Relaxed structures from a DFT study of AlH2(N(CH3)3) adsorbed on Al-terminated RuAl(100)

They can include metastable forms and reference structures, such as a clean host or a free molecule. Learned potentials proposed many of the starting structures, and made any amorphous part.

A slab (Al49C3H11NRu36), relaxed in rev-vdW-DF2 with the first 48 atoms held:
100
Lattice="10.7907 0 0 -4.1503 9.9606 0 0 0 27.5" pbc="T T F"
Al 0 0 6
Al 4.15 0.83 6
Al 8.3 1.66 6
Al 1.66 2.49 6
Al 5.81 3.32 6
Al -0.83 4.15 6
Al 3.32 4.98 6
Al 7.471 5.81 6
Al 0.83 6.64 6
Al 4.98 7.471 6
Al -1.66 8.3 6
Al 2.49 9.131 6
Ru 2.075 0.415 7.496
Ru 6.225 1.245 7.496
Ru -0.415 2.075 7.496
Ru 3.735 2.905 7.496
Ru 7.886 3.735 7.496
Ru 1.245 4.565 7.496
Ru 5.395 5.395 7.496
Ru -1.245 6.225 7.496
Ru 2.905 7.056 7.496
Ru 7.055 7.886 7.496
Ru 0.415 8.716 7.496
Ru 4.565 9.546 7.496
Al 0 0 8.993
Al 4.15 0.83 8.993
Al 8.3 1.66 8.993
Al 1.66 2.49 8.993
Al 5.81 3.32 8.993
Al -0.83 4.15 8.993
Al 3.32 4.98 8.993
Al 7.471 5.81 8.993
Al 0.83 6.64 8.993
Al 4.98 7.471 8.993
Al -1.66 8.3 8.993
Al 2.49 9.131 8.993
Ru 2.075 0.415 10.489
Ru 6.225 1.245 10.489
Ru -0.415 2.075 10.489
Ru 3.735 2.905 10.489
Ru 7.886 3.735 10.489
Ru 1.245 4.565 10.489
Ru 5.395 5.395 10.489
Ru -1.245 6.225 10.489
Ru 2.905 7.056 10.489
Ru 7.055 7.886 10.489
Ru 0.415 8.716 10.489
Ru 4.565 9.546 10.489
Al 8.29 1.657 11.95
Al 0.831 6.63 11.95
Al 4.147 0.855 11.978
Al 1.685 2.496 11.978
Al 5.787 3.325 12
Al -0.821 4.157 11.954
Al 3.333 4.96 12
Al 7.46 5.808 11.963
Al 4.982 7.46 11.963
Al -1.663 8.297 11.953
Al 2.493 9.141 11.954
Al 6.639 9.957 11.953
Ru 2.076 0.416 13.505
Ru 6.22 1.264 13.512
Ru -0.436 2.068 13.488
Ru 7.91 3.738 13.51
Ru 1.265 4.567 13.513
Ru -1.245 6.228 13.521
Ru 2.898 7.08 13.509
Ru 7.059 7.891 13.506
Ru 0.416 8.694 13.488
Ru 4.568 9.547 13.522
Ru 5.382 5.376 13.552
Ru 3.742 2.916 13.911
Al 4.182 0.699 14.791
Al 8.295 1.648 14.779
Al 1.526 2.468 14.791
Al -0.809 4.158 14.768
Al 7.462 5.821 14.772
Al 0.822 6.631 14.779
Al 4.993 7.466 14.772
Al -1.665 8.3 14.783
Al 2.489 9.153 14.769
Al -4.148 9.956 14.784
Al 6.007 3.347 14.916
Al 3.27 5.173 14.916
Al 3.91 3.168 16.365
H 5.592 3.316 16.74
H 3.403 4.78 16.739
H 3.402 0.373 17.6
H 1.454 1.754 17.618
H 4.971 0.998 18.199
N 3.383 2.404 18.218
H 1.535 3.444 18.209
C 3.883 1.012 18.357
C 1.905 2.422 18.368
H 5.088 3.248 19.145
H 3.636 4.287 19.149
C 3.998 3.258 19.266
H 3.649 0.625 19.364
H 1.625 2.076 19.379
H 3.727 2.876 20.265

A slab (Al49C3H11NRu36), relaxed in rev-vdW-DF2 with the first 48 atoms held:
100
Lattice="10.7907 0 0 -4.1503 9.9606 0 0 0 27.5" pbc="T T F"
Al 0 0 6
Al 4.15 0.83 6
Al 8.3 1.66 6
Al 1.66 2.49 6
Al 5.81 3.32 6
Al -0.83 4.15 6
Al 3.32 4.98 6
Al 7.471 5.81 6
Al 0.83 6.64 6
Al 4.98 7.471 6
Al -1.66 8.3 6
Al 2.49 9.131 6
Ru 2.075 0.415 7.496
Ru 6.225 1.245 7.496
Ru -0.415 2.075 7.496
Ru 3.735 2.905 7.496
Ru 7.886 3.735 7.496
Ru 1.245 4.565 7.496
Ru 5.395 5.395 7.496
Ru -1.245 6.225 7.496
Ru 2.905 7.056 7.496
Ru 7.055 7.886 7.496
Ru 0.415 8.716 7.496
Ru 4.565 9.546 7.496
Al 0 0 8.993
Al 4.15 0.83 8.993
Al 8.3 1.66 8.993
Al 1.66 2.49 8.993
Al 5.81 3.32 8.993
Al -0.83 4.15 8.993
Al 3.32 4.98 8.993
Al 7.471 5.81 8.993
Al 0.83 6.64 8.993
Al 4.98 7.471 8.993
Al -1.66 8.3 8.993
Al 2.49 9.131 8.993
Ru 2.075 0.415 10.489
Ru 6.225 1.245 10.489
Ru -0.415 2.075 10.489
Ru 3.735 2.905 10.489
Ru 7.886 3.735 10.489
Ru 1.245 4.565 10.489
Ru 5.395 5.395 10.489
Ru -1.245 6.225 10.489
Ru 2.905 7.056 10.489
Ru 7.055 7.886 10.489
Ru 0.415 8.716 10.489
Ru 4.565 9.546 10.489
Al 5.811 3.325 11.95
Al 7.467 5.808 11.95
Al 10.787 0.002 11.956
Al 4.153 0.807 11.957
Al 8.3 1.662 11.956
Al 1.656 2.493 11.956
Al -0.832 4.151 11.957
Al 3.307 5.002 11.979
Al 0.853 6.646 12
Al 4.955 7.474 11.979
Al -1.638 8.307 11.957
Al 2.493 9.107 12
Ru 2.072 0.417 13.525
Ru 6.221 1.268 13.508
Ru -0.416 2.076 13.504
Ru 3.737 2.879 13.49
Ru 7.878 3.741 13.519
Ru 1.236 4.576 13.521
Ru 5.385 5.403 13.497
Ru -1.268 6.221 13.508
Ru 7.08 7.894 13.49
Ru 0.446 8.695 13.543
Ru 4.552 9.55 13.52
Ru 2.897 7.061 13.918
Al 10.779 0.006 14.774
Al 4.148 0.805 14.772
Al 8.311 1.672 14.779
Al 1.65 2.499 14.774
Al 5.807 3.334 14.777
Al -0.837 4.136 14.78
Al 3.336 4.842 14.792
Al 7.457 5.809 14.777
Al 5.114 7.51 14.791
Al -1.638 8.312 14.772
Al 0.639 6.582 14.917
Al 2.471 9.33 14.916
Al 2.636 7.235 16.367
H 1.026 6.725 16.742
H 2.491 8.918 16.741
H 4.077 4.794 17.613
H 5.437 6.756 17.601
H 2.389 4.854 18.209
N 3.407 6.715 18.218
H 4.793 8.32 18.194
C 3.407 5.237 18.366
C 4.792 7.233 18.356
H 2.54 8.408 19.146
H 1.521 6.942 19.152
C 2.546 7.318 19.267
H 3.758 4.959 19.375
H 5.181 7.007 19.364
H 2.933 7.053 20.266

A slab (Al49C3H11NRu36), relaxed in rev-vdW-DF2 with the first 48 atoms held:
100
Lattice="10.7907 0 0 -4.1503 9.9606 0 0 0 27.5" pbc="T T F"
Al 0 0 6
Al 4.15 0.83 6
Al 8.3 1.66 6
Al 1.66 2.49 6
Al 5.81 3.32 6
Al -0.83 4.15 6
Al 3.32 4.98 6
Al 7.471 5.81 6
Al 0.83 6.64 6
Al 4.98 7.471 6
Al -1.66 8.3 6
Al 2.49 9.131 6
Ru 2.075 0.415 7.496
Ru 6.225 1.245 7.496
Ru -0.415 2.075 7.496
Ru 3.735 2.905 7.496
Ru 7.886 3.735 7.496
Ru 1.245 4.565 7.496
Ru 5.395 5.395 7.496
Ru -1.245 6.225 7.496
Ru 2.905 7.056 7.496
Ru 7.055 7.886 7.496
Ru 0.415 8.716 7.496
Ru 4.565 9.546 7.496
Al 0 0 8.993
Al 4.15 0.83 8.993
Al 8.3 1.66 8.993
Al 1.66 2.49 8.993
Al 5.81 3.32 8.993
Al -0.83 4.15 8.993
Al 3.32 4.98 8.993
Al 7.471 5.81 8.993
Al 0.83 6.64 8.993
Al 4.98 7.471 8.993
Al -1.66 8.3 8.993
Al 2.49 9.131 8.993
Ru 2.075 0.415 10.489
Ru 6.225 1.245 10.489
Ru -0.415 2.075 10.489
Ru 3.735 2.905 10.489
Ru 7.886 3.735 10.489
Ru 1.245 4.565 10.489
Ru 5.395 5.395 10.489
Ru -1.245 6.225 10.489
Ru 2.905 7.056 10.489
Ru 7.055 7.886 10.489
Ru 0.415 8.716 10.489
Ru 4.565 9.546 10.489
Al 4.152 0.819 11.95
Al 7.46 5.808 11.95
Al 8.302 1.65 11.963
Al 1.657 2.487 11.953
Al 5.814 3.331 11.954
Al -0.832 4.146 11.953
Al 3.317 5.006 11.979
Al 0.855 6.647 11.978
Al 4.957 7.475 12
Al -1.652 8.308 11.954
Al 2.503 9.111 12
Al 6.63 9.958 11.963
Ru 2.075 0.418 13.521
Ru 6.218 1.27 13.509
Ru -0.412 2.081 13.506
Ru 3.736 2.884 13.489
Ru 7.888 3.737 13.522
Ru 1.246 4.566 13.505
Ru 5.39 5.415 13.512
Ru -1.266 6.218 13.487
Ru 7.08 7.888 13.511
Ru 0.434 8.718 13.513
Ru 4.552 9.526 13.551
Ru 2.911 7.066 13.911
Al 10.781 0.011 14.772
Al 4.142 0.82 14.779
Al 8.313 1.656 14.772
Al 1.654 2.49 14.783
Al 5.809 3.343 14.769
Al -0.827 4.146 14.784
Al 3.353 4.85 14.793
Al 7.464 5.799 14.779
Al 0.696 6.617 14.791
Al -1.639 8.309 14.768
Al 5.176 7.497 14.916
Al 2.44 9.325 14.915
Al 3.075 7.322 16.365
H 4.756 7.462 16.743
H 2.579 8.939 16.734
H 2.376 4.564 17.595
H 0.533 6.083 17.629
H 3.987 5.067 18.195
N 2.509 6.588 18.22
H 0.743 7.762 18.218
C 2.904 5.162 18.354
C 1.037 6.715 18.377
H 4.274 7.303 19.144
H 2.904 8.447 19.15
C 3.188 7.394 19.267
H 2.643 4.791 19.36
H 0.737 6.39 19.388
H 2.891 7.034 20.266

A slab (Al49C3H11NRu36), relaxed in rev-vdW-DF2 with the first 48 atoms held:
100
Lattice="10.7907 0 0 -4.1503 9.9606 0 0 0 27.5" pbc="T T F"
Al 0 0 6
Al 4.15 0.83 6
Al 8.3 1.66 6
Al 1.66 2.49 6
Al 5.81 3.32 6
Al -0.83 4.15 6
Al 3.32 4.98 6
Al 7.471 5.81 6
Al 0.83 6.64 6
Al 4.98 7.471 6
Al -1.66 8.3 6
Al 2.49 9.131 6
Ru 2.075 0.415 7.496
Ru 6.225 1.245 7.496
Ru -0.415 2.075 7.496
Ru 3.735 2.905 7.496
Ru 7.886 3.735 7.496
Ru 1.245 4.565 7.496
Ru 5.395 5.395 7.496
Ru -1.245 6.225 7.496
Ru 2.905 7.056 7.496
Ru 7.055 7.886 7.496
Ru 0.415 8.716 7.496
Ru 4.565 9.546 7.496
Al 0 0 8.993
Al 4.15 0.83 8.993
Al 8.3 1.66 8.993
Al 1.66 2.49 8.993
Al 5.81 3.32 8.993
Al -0.83 4.15 8.993
Al 3.32 4.98 8.993
Al 7.471 5.81 8.993
Al 0.83 6.64 8.993
Al 4.98 7.471 8.993
Al -1.66 8.3 8.993
Al 2.49 9.131 8.993
Ru 2.075 0.415 10.489
Ru 6.225 1.245 10.489
Ru -0.415 2.075 10.489
Ru 3.735 2.905 10.489
Ru 7.886 3.735 10.489
Ru 1.245 4.565 10.489
Ru 5.395 5.395 10.489
Ru -1.245 6.225 10.489
Ru 2.905 7.056 10.489
Ru 7.055 7.886 10.489
Ru 0.415 8.716 10.489
Ru 4.565 9.546 10.489
Al 5.811 3.325 11.95
Al 7.467 5.808 11.95
Al 10.787 0.002 11.956
Al 4.153 0.807 11.957
Al 8.3 1.662 11.956
Al 1.656 2.493 11.956
Al -0.832 4.15 11.957
Al 3.308 5.002 11.979
Al 0.853 6.646 12
Al 4.955 7.474 11.979
Al -1.638 8.307 11.957
Al 2.493 9.107 12
Ru 2.072 0.417 13.525
Ru 6.221 1.268 13.508
Ru -0.416 2.076 13.504
Ru 3.737 2.879 13.49
Ru 7.878 3.741 13.519
Ru 1.236 4.576 13.521
Ru 5.385 5.402 13.497
Ru -1.268 6.22 13.508
Ru 7.08 7.894 13.49
Ru 0.446 8.695 13.543
Ru 4.552 9.55 13.52
Ru 2.897 7.061 13.918
Al 10.779 0.006 14.774
Al 4.148 0.805 14.772
Al 8.311 1.672 14.78
Al 1.65 2.499 14.774
Al 5.807 3.334 14.777
Al -0.837 4.136 14.78
Al 3.336 4.842 14.792
Al 7.457 5.809 14.777
Al 5.114 7.51 14.791
Al -1.638 8.312 14.773
Al 0.639 6.581 14.917
Al 2.471 9.33 14.916
Al 2.637 7.235 16.367
H 1.027 6.724 16.742
H 2.49 8.918 16.741
H 4.102 4.807 17.611
H 5.441 6.783 17.603
H 2.413 4.848 18.208
N 3.411 6.72 18.218
H 4.78 8.339 18.195
C 3.427 5.241 18.365
C 4.79 7.253 18.357
H 2.525 8.402 19.147
H 1.523 6.925 19.152
C 2.543 7.312 19.268
H 3.781 4.966 19.374
H 5.181 7.03 19.365
H 2.933 7.051 20.267

A slab (Al49C3H11NRu36), relaxed in rev-vdW-DF2 with the first 48 atoms held:
100
Lattice="10.7907 0 0 -4.1503 9.9606 0 0 0 27.5" pbc="T T F"
Al 0 0 6
Al 4.15 0.83 6
Al 8.3 1.66 6
Al 1.66 2.49 6
Al 5.81 3.32 6
Al -0.83 4.15 6
Al 3.32 4.98 6
Al 7.471 5.81 6
Al 0.83 6.64 6
Al 4.98 7.471 6
Al -1.66 8.3 6
Al 2.49 9.131 6
Ru 2.075 0.415 7.496
Ru 6.225 1.245 7.496
Ru -0.415 2.075 7.496
Ru 3.735 2.905 7.496
Ru 7.886 3.735 7.496
Ru 1.245 4.565 7.496
Ru 5.395 5.395 7.496
Ru -1.245 6.225 7.496
Ru 2.905 7.056 7.496
Ru 7.055 7.886 7.496
Ru 0.415 8.716 7.496
Ru 4.565 9.546 7.496
Al 0 0 8.993
Al 4.15 0.83 8.993
Al 8.3 1.66 8.993
Al 1.66 2.49 8.993
Al 5.81 3.32 8.993
Al -0.83 4.15 8.993
Al 3.32 4.98 8.993
Al 7.471 5.81 8.993
Al 0.83 6.64 8.993
Al 4.98 7.471 8.993
Al -1.66 8.3 8.993
Al 2.49 9.131 8.993
Ru 2.075 0.415 10.489
Ru 6.225 1.245 10.489
Ru -0.415 2.075 10.489
Ru 3.735 2.905 10.489
Ru 7.886 3.735 10.489
Ru 1.245 4.565 10.489
Ru 5.395 5.395 10.489
Ru -1.245 6.225 10.489
Ru 2.905 7.056 10.489
Ru 7.055 7.886 10.489
Ru 0.415 8.716 10.489
Ru 4.565 9.546 10.489
Al 1.661 2.495 11.95
Al 3.316 4.978 11.949
Al 4.149 0.832 11.956
Al 8.297 1.663 11.956
Al 5.809 3.32 11.957
Al -0.843 4.172 11.979
Al 7.493 5.816 12
Al 0.805 6.644 11.979
Al 5.002 7.477 11.957
Al -1.657 8.277 12
Al 2.486 9.133 11.956
Al 6.643 9.938 11.957
Ru 2.071 0.438 13.508
Ru 6.225 1.246 13.504
Ru -0.413 2.049 13.49
Ru 3.727 2.91 13.519
Ru 7.877 3.746 13.521
Ru 1.234 4.573 13.497
Ru 5.373 5.39 13.507
Ru 2.93 7.064 13.49
Ru 7.086 7.865 13.544
Ru 0.402 8.72 13.52
Ru 4.562 9.548 13.525
Ru -1.253 6.231 13.918
Al 4.161 0.842 14.78
Al 8.29 1.669 14.774
Al 1.656 2.504 14.777
Al 5.803 3.306 14.78
Al -0.814 4.012 14.792
Al 3.307 4.979 14.776
Al 0.963 6.68 14.791
Al 5.002 7.482 14.772
Al 2.478 9.137 14.774
Al 6.638 9.936 14.773
Al 7.279 5.751 14.917
Al -1.679 8.5 14.916
Al -1.514 6.405 16.367
H 7.666 5.895 16.742
H -1.659 8.087 16.742
H -0.098 3.949 17.616
H 1.284 5.895 17.595
H 9.005 4.031 18.211
N -0.745 5.879 18.217
H 0.661 7.466 18.19
C -0.763 4.401 18.368
C 0.647 6.379 18.351
H -1.586 7.584 19.146
H 8.165 6.133 19.154
C -1.596 6.494 19.268
H -0.415 4.12 19.377
H 1.036 6.148 19.358
H -1.211 6.224 20.266
